Relaxed structures from a DFT study of Hf on Ge's site at the 30° Shockley partial in Ge (Fd-3m)

They can include metastable forms and reference structures, such as a clean host or a free molecule. Learned potentials proposed many of the starting structures, and made any amorphous part.

The defect in the dipole's cell (Ge575Hf), relaxed in r2SCAN:
576
Lattice="21.4749 -19.7064 0.976 20.3655 19.7064 -0.8394 0 0 16.0607" pbc="T T T"
Ge 12.494 9.421 -0.346
Ge 28.801 10.254 -0.295
Ge 17.223 6.143 -0.164
Ge 24.204 6.103 -0.158
Ge 26.501 6.957 -0.195
Ge 26.513 9.409 -0.226
Ge 14.826 10.237 -0.23
Ge 21.854 10.227 -0.18
Ge 14.876 12.707 -0.192
Ge 21.943 2.855 -0.055
Ge 17.279 3.685 -0.095
Ge 19.546 6.956 -0.136
Ge 19.525 9.415 -0.148
Ge 21.856 12.691 -0.11
Ge 17.219 13.518 -0.123
Ge 24.17 13.515 -0.144
Ge 24.206 15.973 -0.075
Ge 17.277 15.981 -0.046
Ge 19.612 16.828 -0.033
Ge 19.746 -0.42 0.085
Ge 15.2 0.404 0.072
Ge 22.044 0.4 0.062
Ge 12.935 -0.43 0.153
Ge 12.972 -2.9 0.286
Ge 26.891 -2.867 0.267
Ge 29.328 -6.949 0.425
Ge 10.752 -6.301 0.458
Ge 31.662 -6.091 0.527
Ge 10.743 -3.895 0.458
Ge 31.667 -3.594 0.465
Ge 8.416 -7.021 0.582
Ge 6.143 -2.894 0.702
Ge 34.038 -2.832 0.879
Ge 6.203 -0.408 0.878
Ge 3.947 0.432 0.976
Ge 41.291 -0.411 1.107
Ge 39.006 0.424 1.173
Ge 4.232 2.89 1.203
Ge 34.262 -0.384 1.349
Ge 6.601 3.69 1.281
Ge 6.646 6.157 1.368
Ge 34.564 3.769 1.495
Ge 34.586 6.208 1.539
Ge 8.995 6.94 1.579
Ge 11.341 10.269 1.64
Ge 32.259 3 1.717
Ge 13.706 6.133 1.745
Ge 29.961 7.01 1.67
Ge 23.087 9.357 1.747
Ge 29.95 9.449 1.693
Ge 9.6 -0.654 1.792
Ge 11.431 2.808 1.752
Ge 13.75 3.667 1.83
Ge 27.67 6.152 1.803
Ge 23.046 6.914 1.842
Ge 16.033 6.954 1.825
Ge 15.985 9.419 1.787
Ge 18.303 10.232 1.832
Ge 25.365 10.223 1.783
Ge 25.317 12.679 1.842
Ge 18.458 2.858 1.937
Ge 25.421 2.859 1.925
Ge 20.771 3.679 1.942
Ge 27.713 3.698 1.858
Ge 20.713 6.136 1.881
Ge 18.372 12.699 1.89
Ge 20.694 13.551 1.896
Ge 30.092 -0.394 2.017
Ge 25.555 0.404 2.017
Ge 20.742 16.005 1.963
Ge 23.075 16.813 1.955
Ge 16.286 -0.422 2.134
Ge 23.253 -0.419 2.06
Ge 11.748 0.381 2.133
Ge 18.586 0.405 2.091
Ge 18.763 -16.81 2.194
Ge 21.087 -15.983 2.173
Ge 21.138 -13.525 2.248
Ge 21.069 -3.691 2.209
Ge 16.422 -2.877 2.225
Ge 23.381 -2.873 2.213
Ge 16.527 -12.685 2.306
Ge 23.464 -12.707 2.264
Ge 16.527 -10.235 2.332
Ge 23.48 -10.245 2.296
Ge 18.838 -9.418 2.293
Ge 25.809 -9.432 2.344
Ge 18.813 -6.964 2.279
Ge 25.798 -6.969 2.323
Ge 14.174 -6.165 2.346
Ge 21.126 -6.146 2.268
Ge 14.129 -3.711 2.291
Ge 28.086 -3.683 2.319
Ge 28.127 -6.148 2.404
Ge 9.584 -3.01 2.432
Ge 30.405 -2.821 2.398
Ge 32.241 0.643 2.357
Ge 30.489 -10.28 2.51
Ge 11.901 -9.46 2.456
Ge 11.883 -7.022 2.479
Ge 32.841 -6.95 2.571
Ge 7.259 -6.216 2.61
Ge 7.28 -3.776 2.655
Ge 35.19 -6.164 2.782
Ge 7.581 0.382 2.798
Ge 35.237 -3.696 2.868
Ge 37.607 -2.893 2.947
Ge 2.831 -0.421 2.977
Ge 0.546 0.421 3.039
Ge 37.894 -0.435 3.174
Ge 35.637 0.401 3.273
Ge 7.801 2.828 3.269
Ge 35.699 2.887 3.449
Ge 10.174 6.081 3.624
Ge 33.431 7.012 3.566
Ge 10.172 3.585 3.685
Ge 31.1 3.885 3.691
Ge 31.094 6.292 3.691
Ge 12.508 6.938 3.726
Ge 12.508 9.423 3.679
Ge 28.792 10.235 3.733
Ge 26.509 6.964 3.82
Ge 26.482 9.415 3.812
Ge 14.842 10.242 3.803
Ge 14.87 12.714 3.831
Ge 14.937 2.84 3.883
Ge 28.871 2.889 3.864
Ge 17.258 3.655 3.923
Ge 24.256 3.678 3.931
Ge 17.193 6.107 3.853
Ge 24.204 6.133 3.875
Ge 19.508 6.921 3.881
Ge 19.376 9.37 3.858
Hf 21.835 10.24 3.857
Ge 21.872 12.846 3.924
Ge 17.21 13.521 3.899
Ge 24.208 13.564 3.87
Ge 24.248 16.013 3.934
Ge 28.906 0.418 3.998
Ge 21.951 2.86 3.959
Ge 17.265 15.983 3.982
Ge 19.603 16.815 4.002
Ge 19.795 -0.415 4.088
Ge 26.642 -0.419 4.078
Ge 15.068 0.391 4.122
Ge 22.094 0.406 4.065
Ge 22.219 -16.813 4.172
Ge 17.634 -15.976 4.227
Ge 24.559 -15.985 4.196
Ge 17.595 -3.695 4.232
Ge 24.56 -3.697 4.245
Ge 19.897 -2.87 4.205
Ge 12.761 -0.462 4.232
Ge 17.671 -13.52 4.294
Ge 24.619 -13.524 4.275
Ge 19.987 -12.7 4.265
Ge 26.958 -12.714 4.341
Ge 19.994 -10.242 4.296
Ge 15.37 -9.42 4.349
Ge 22.313 -9.426 4.3
Ge 15.347 -6.971 4.341
Ge 22.292 -6.968 4.285
Ge 24.614 -6.155 4.314
Ge 17.652 -6.149 4.288
Ge 12.969 -2.908 4.309
Ge 26.876 -2.866 4.285
Ge 13.072 -10.264 4.431
Ge 26.983 -10.245 4.366
Ge 29.333 -6.95 4.439
Ge 29.322 -9.433 4.488
Ge 10.7 -6.176 4.484
Ge 31.671 -6.095 4.538
Ge 10.682 -3.713 4.492
Ge 31.686 -3.601 4.473
Ge 8.407 -7.024 4.601
Ge 6.204 -2.903 4.708
Ge 6.409 -0.442 4.824
Ge 34.076 -2.855 4.876
Ge 4.101 0.411 4.941
Ge 32.312 0.637 4.924
Ge 41.226 -0.42 5.173
Ge 38.94 0.419 5.247
Ge 4.255 2.88 5.207
Ge 34.449 -0.422 5.254
Ge 6.616 3.68 5.277
Ge 6.656 6.15 5.373
Ge 34.586 3.778 5.477
Ge 34.593 6.214 5.548
Ge 32.292 2.989 5.598
Ge 9.001 6.938 5.59
Ge 29.956 7.016 5.738
Ge 29.949 9.453 5.737
Ge 11.339 10.271 5.657
Ge 11.401 2.791 5.784
Ge 13.696 6.122 5.767
Ge 27.664 6.155 5.826
Ge 16.028 6.947 5.846
Ge 15.988 9.415 5.839
Ge 30.267 -0.368 5.925
Ge 25.416 2.86 5.949
Ge 13.734 3.649 5.853
Ge 27.706 3.701 5.869
Ge 20.714 6.134 5.896
Ge 23.047 6.908 5.911
Ge 18.309 10.228 5.889
Ge 25.342 10.22 5.853
Ge 18.375 12.696 5.9
Ge 25.308 12.675 5.867
Ge 20.691 13.57 5.942
Ge 18.461 2.858 5.951
Ge 20.773 3.678 5.955
Ge 23.058 9.349 5.978
Ge 20.749 16.017 6.008
Ge 23.088 16.817 5.967
Ge 16.323 -0.423 6.099
Ge 23.225 -0.42 6.108
Ge 18.614 0.405 6.073
Ge 25.516 0.406 6.081
Ge 18.753 -16.814 6.218
Ge 21.079 -15.981 6.196
Ge 21.065 -3.692 6.227
Ge 16.426 -2.878 6.232
Ge 23.376 -2.874 6.231
Ge 21.133 -13.523 6.267
Ge 16.532 -12.681 6.315
Ge 23.46 -12.701 6.282
Ge 16.529 -10.232 6.346
Ge 23.48 -10.24 6.312
Ge 18.839 -9.417 6.309
Ge 18.811 -6.963 6.299
Ge 25.805 -6.96 6.337
Ge 21.124 -6.147 6.286
Ge 14.135 -3.715 6.313
Ge 28.103 -3.665 6.329
Ge 11.573 0.355 6.257
Ge 11.901 -9.464 6.442
Ge 25.811 -9.426 6.361
Ge 11.888 -7.028 6.442
Ge 14.18 -6.168 6.354
Ge 28.138 -6.136 6.414
Ge 30.436 -2.803 6.398
Ge 30.489 -10.282 6.525
Ge 32.835 -6.948 6.592
Ge 7.249 -6.224 6.633
Ge 9.551 -3 6.584
Ge 7.256 -3.786 6.704
Ge 35.18 -6.158 6.809
Ge 35.223 -3.687 6.905
Ge 2.9 -0.416 6.937
Ge 7.395 0.418 6.93
Ge 37.584 -2.883 6.976
Ge 0.612 0.421 7.011
Ge 37.742 -0.414 7.241
Ge 9.529 -0.648 7.259
Ge 7.764 2.85 7.307
Ge 35.44 0.45 7.357
Ge 35.656 2.916 7.473
Ge 10.164 6.084 7.644
Ge 33.435 7.012 7.58
Ge 10.153 3.591 7.709
Ge 31.158 3.699 7.69
Ge 31.143 6.162 7.696
Ge 12.501 6.938 7.743
Ge 12.496 9.421 7.699
Ge 26.499 6.958 7.84
Ge 26.502 9.41 7.843
Ge 14.828 10.237 7.83
Ge 28.794 10.255 7.756
Ge 14.875 12.707 7.843
Ge 29.074 0.443 7.949
Ge 14.964 2.852 7.896
Ge 28.871 2.891 7.872
Ge 17.278 3.685 7.936
Ge 17.223 6.143 7.868
Ge 24.204 6.104 7.915
Ge 19.545 6.957 7.897
Ge 19.523 9.415 7.881
Ge 21.849 10.231 7.921
Ge 21.854 12.696 7.918
Ge 17.217 13.519 7.908
Ge 24.169 13.516 7.889
Ge 21.943 2.855 7.977
Ge 24.254 3.658 7.96
Ge 17.277 15.982 7.989
Ge 24.206 15.974 7.956
Ge 19.61 16.834 8.026
Ge 19.746 -0.419 8.117
Ge 26.767 -0.416 8.059
Ge 15.199 0.404 8.103
Ge 22.044 0.4 8.093
Ge 22.234 -16.813 8.18
Ge 17.614 -15.979 8.246
Ge 24.573 -15.987 8.2
Ge 17.586 -3.694 8.25
Ge 19.889 -2.873 8.222
Ge 12.935 -0.43 8.184
Ge 17.662 -13.521 8.31
Ge 24.625 -13.526 8.283
Ge 19.98 -12.701 8.283
Ge 19.995 -10.243 8.311
Ge 22.314 -9.424 8.316
Ge 22.298 -6.965 8.299
Ge 17.64 -6.149 8.305
Ge 24.621 -6.149 8.327
Ge 24.567 -3.69 8.257
Ge 12.972 -2.9 8.317
Ge 26.891 -2.867 8.296
Ge 26.965 -12.722 8.351
Ge 26.985 -10.251 8.379
Ge 13.055 -10.247 8.447
Ge 15.364 -9.427 8.365
Ge 15.335 -6.977 8.36
Ge 29.321 -9.434 8.502
Ge 29.328 -6.95 8.455
Ge 10.751 -6.302 8.49
Ge 10.743 -3.896 8.491
Ge 31.667 -3.594 8.495
Ge 8.414 -7.021 8.615
Ge 31.662 -6.091 8.557
Ge 6.143 -2.894 8.733
Ge 34.038 -2.833 8.91
Ge 6.203 -0.408 8.909
Ge 3.947 0.432 9.01
Ge 41.29 -0.407 9.15
Ge 39.005 0.426 9.205
Ge 4.232 2.89 9.235
Ge 6.601 3.689 9.314
Ge 34.263 -0.384 9.379
Ge 6.645 6.156 9.4
Ge 34.564 3.769 9.525
Ge 34.587 6.207 9.569
Ge 8.994 6.94 9.611
Ge 32.26 2.999 9.747
Ge 29.963 7.01 9.702
Ge 29.959 9.449 9.73
Ge 11.334 10.27 9.676
Ge 9.6 -0.654 9.826
Ge 11.434 2.81 9.784
Ge 13.71 6.136 9.777
Ge 27.672 6.152 9.835
Ge 16.024 9.423 9.839
Ge 25.318 10.227 9.847
Ge 13.754 3.67 9.862
Ge 27.715 3.697 9.89
Ge 20.713 6.135 9.914
Ge 23.028 6.95 9.904
Ge 16.039 6.959 9.859
Ge 23.006 9.407 9.91
Ge 18.355 10.237 9.885
Ge 18.374 12.7 9.918
Ge 25.315 12.678 9.875
Ge 20.701 13.52 9.935
Ge 30.093 -0.395 10.047
Ge 25.426 2.849 9.964
Ge 18.459 2.861 9.968
Ge 20.772 3.678 9.973
Ge 20.751 15.981 10.01
Ge 23.075 16.809 9.989
Ge 23.254 -0.421 10.09
Ge 18.587 0.407 10.122
Ge 25.557 0.397 10.051
Ge 18.762 -16.809 10.225
Ge 21.086 -15.983 10.204
Ge 21.069 -3.691 10.239
Ge 23.381 -2.874 10.243
Ge 16.287 -0.42 10.164
Ge 11.749 0.383 10.164
Ge 21.137 -13.525 10.278
Ge 16.528 -12.685 10.336
Ge 23.464 -12.707 10.294
Ge 23.479 -10.246 10.326
Ge 18.839 -9.418 10.321
Ge 18.814 -6.964 10.309
Ge 21.126 -6.147 10.298
Ge 14.13 -3.71 10.322
Ge 28.086 -3.685 10.348
Ge 16.423 -2.875 10.255
Ge 16.529 -10.236 10.361
Ge 25.807 -9.433 10.373
Ge 25.797 -6.969 10.353
Ge 14.175 -6.164 10.377
Ge 28.126 -6.149 10.433
Ge 30.405 -2.822 10.428
Ge 32.241 0.642 10.387
Ge 30.484 -10.28 10.543
Ge 11.908 -9.46 10.489
Ge 11.886 -7.021 10.51
Ge 9.583 -3.011 10.464
Ge 32.84 -6.95 10.602
Ge 7.257 -6.217 10.642
Ge 7.277 -3.778 10.686
Ge 35.188 -6.163 10.815
Ge 7.578 0.375 10.833
Ge 35.235 -3.696 10.9
Ge 37.605 -2.894 10.98
Ge 2.829 -0.423 11.009
Ge 0.547 0.425 11.075
Ge 37.893 -0.435 11.205
Ge 35.637 0.401 11.304
Ge 7.8 2.823 11.302
Ge 35.699 2.886 11.479
Ge 33.434 7.011 11.596
Ge 10.171 3.583 11.716
Ge 31.103 3.884 11.721
Ge 10.174 6.08 11.654
Ge 31.098 6.29 11.72
Ge 12.51 9.423 11.71
Ge 12.508 6.938 11.756
Ge 26.483 9.417 11.842
Ge 14.848 10.241 11.833
Ge 28.795 10.236 11.762
Ge 14.95 2.854 11.914
Ge 28.875 2.886 11.894
Ge 17.217 6.139 11.884
Ge 24.203 6.133 11.906
Ge 19.541 6.955 11.912
Ge 26.508 6.965 11.85
Ge 19.522 9.415 11.895
Ge 21.842 10.237 11.899
Ge 14.872 12.714 11.861
Ge 21.859 12.697 11.931
Ge 17.213 13.519 11.93
Ge 24.179 13.515 11.9
Ge 28.907 0.416 12.028
Ge 21.952 2.859 11.99
Ge 17.272 3.679 11.954
Ge 24.256 3.676 11.961
Ge 17.266 15.981 12.013
Ge 24.225 15.974 11.965
Ge 19.605 16.81 12.033
Ge 19.796 -0.415 12.118
Ge 26.646 -0.428 12.108
Ge 22.095 0.405 12.095
Ge 22.219 -16.811 12.205
Ge 24.559 -15.984 12.227
Ge 19.898 -2.87 12.235
Ge 15.075 0.402 12.152
Ge 17.634 -15.976 12.258
Ge 17.672 -13.52 12.324
Ge 24.618 -13.524 12.306
Ge 19.986 -12.7 12.295
Ge 19.993 -10.242 12.327
Ge 22.313 -9.426 12.33
Ge 22.292 -6.968 12.315
Ge 24.614 -6.156 12.344
Ge 17.653 -6.148 12.318
Ge 17.596 -3.695 12.263
Ge 24.56 -3.699 12.276
Ge 12.972 -2.903 12.339
Ge 26.878 -2.873 12.315
Ge 12.767 -0.455 12.262
Ge 26.957 -12.714 12.372
Ge 26.979 -10.244 12.397
Ge 15.377 -9.42 12.379
Ge 15.348 -6.971 12.372
Ge 13.082 -10.264 12.46
Ge 29.316 -9.432 12.519
Ge 29.332 -6.949 12.469
Ge 10.703 -6.173 12.514
Ge 10.685 -3.711 12.522
Ge 31.684 -3.601 12.504
Ge 8.409 -7.022 12.63
Ge 31.67 -6.094 12.568
Ge 6.185 -2.925 12.739
Ge 34.073 -2.854 12.906
Ge 6.399 -0.458 12.854
Ge 4.098 0.409 12.972
Ge 32.312 0.637 12.954
Ge 41.226 -0.423 13.204
Ge 4.254 2.878 13.237
Ge 34.448 -0.422 13.285
Ge 38.941 0.418 13.277
Ge 6.615 3.679 13.307
Ge 6.654 6.149 13.403
Ge 34.587 3.777 13.508
Ge 32.293 2.989 13.629
Ge 34.595 6.214 13.579
Ge 8.999 6.938 13.619
Ge 11.333 10.272 13.681
Ge 11.402 2.792 13.813
Ge 13.699 6.124 13.796
Ge 29.959 7.015 13.766
Ge 29.962 9.452 13.757
Ge 13.736 3.652 13.882
Ge 27.709 3.699 13.897
Ge 20.716 6.135 13.925
Ge 27.667 6.153 13.854
Ge 23.03 6.948 13.91
Ge 16.031 6.95 13.874
Ge 16.022 9.416 13.85
Ge 23.005 9.404 13.879
Ge 18.356 10.23 13.901
Ge 25.318 10.224 13.86
Ge 18.379 12.693 13.931
Ge 25.31 12.673 13.895
Ge 30.267 -0.368 13.956
Ge 25.421 2.85 13.971
Ge 18.464 2.862 13.98
Ge 20.775 3.679 13.985
Ge 20.707 13.516 13.951
Ge 20.76 15.978 14.017
Ge 23.086 16.81 13.994
Ge 16.326 -0.421 14.129
Ge 23.226 -0.422 14.138
Ge 18.615 0.408 14.103
Ge 25.519 0.398 14.108
Ge 18.753 -16.814 14.249
Ge 21.078 -15.979 14.227
Ge 21.132 -13.521 14.297
Ge 16.533 -12.68 14.346
Ge 23.459 -12.7 14.313
Ge 23.479 -10.239 14.343
Ge 18.84 -9.417 14.34
Ge 18.812 -6.963 14.329
Ge 21.124 -6.148 14.317
Ge 14.137 -3.713 14.342
Ge 21.066 -3.692 14.257
Ge 16.428 -2.877 14.261
Ge 23.376 -2.875 14.262
Ge 11.574 0.356 14.286
Ge 16.531 -10.232 14.378
Ge 25.809 -9.425 14.392
Ge 25.805 -6.96 14.368
Ge 14.181 -6.167 14.384
Ge 28.138 -6.136 14.446
Ge 28.104 -3.666 14.36
Ge 30.436 -2.803 14.429
Ge 11.911 -9.464 14.468
Ge 11.89 -7.027 14.472
Ge 30.485 -10.282 14.552
Ge 32.834 -6.948 14.621
Ge 9.549 -3 14.612
Ge 7.25 -6.224 14.662
Ge 7.255 -3.787 14.734
Ge 35.18 -6.157 14.838
Ge 35.221 -3.687 14.933
Ge 37.582 -2.884 15.004
Ge 2.898 -0.422 14.966
Ge 0.614 0.424 15.037
Ge 7.391 0.413 14.956
Ge 9.528 -0.647 15.287
Ge 37.741 -0.415 15.27
Ge 7.763 2.846 15.335
Ge 35.439 0.45 15.388
Ge 35.656 2.916 15.504
Ge 33.435 7.012 15.61
Ge 10.151 3.589 15.737
Ge 31.158 3.699 15.72
Ge 10.163 6.083 15.673
Ge 31.143 6.162 15.726
Ge 12.5 6.937 15.77
Ge 14.964 2.852 15.925
Ge 28.871 2.891 15.902
Ge 29.074 0.444 15.979
Ge 24.254 3.658 15.968
Ge 26.768 -0.416 16.089
Ge 22.235 -16.811 16.209
Ge 24.573 -15.986 16.23
Ge 17.614 -15.98 16.277
Ge 17.662 -13.521 16.342
Ge 24.625 -13.525 16.313
Ge 19.98 -12.701 16.314
Ge 19.995 -10.242 16.343
Ge 22.314 -9.424 16.347
Ge 22.298 -6.965 16.33
Ge 17.64 -6.149 16.335
Ge 17.586 -3.694 16.28
Ge 24.568 -3.689 16.288
Ge 19.889 -2.873 16.252
Ge 26.965 -12.721 16.381
Ge 26.985 -10.25 16.409
Ge 15.364 -9.427 16.396
Ge 15.335 -6.977 16.39
Ge 24.621 -6.149 16.358
Ge 13.055 -10.247 16.478
Ge 29.321 -9.434 16.532
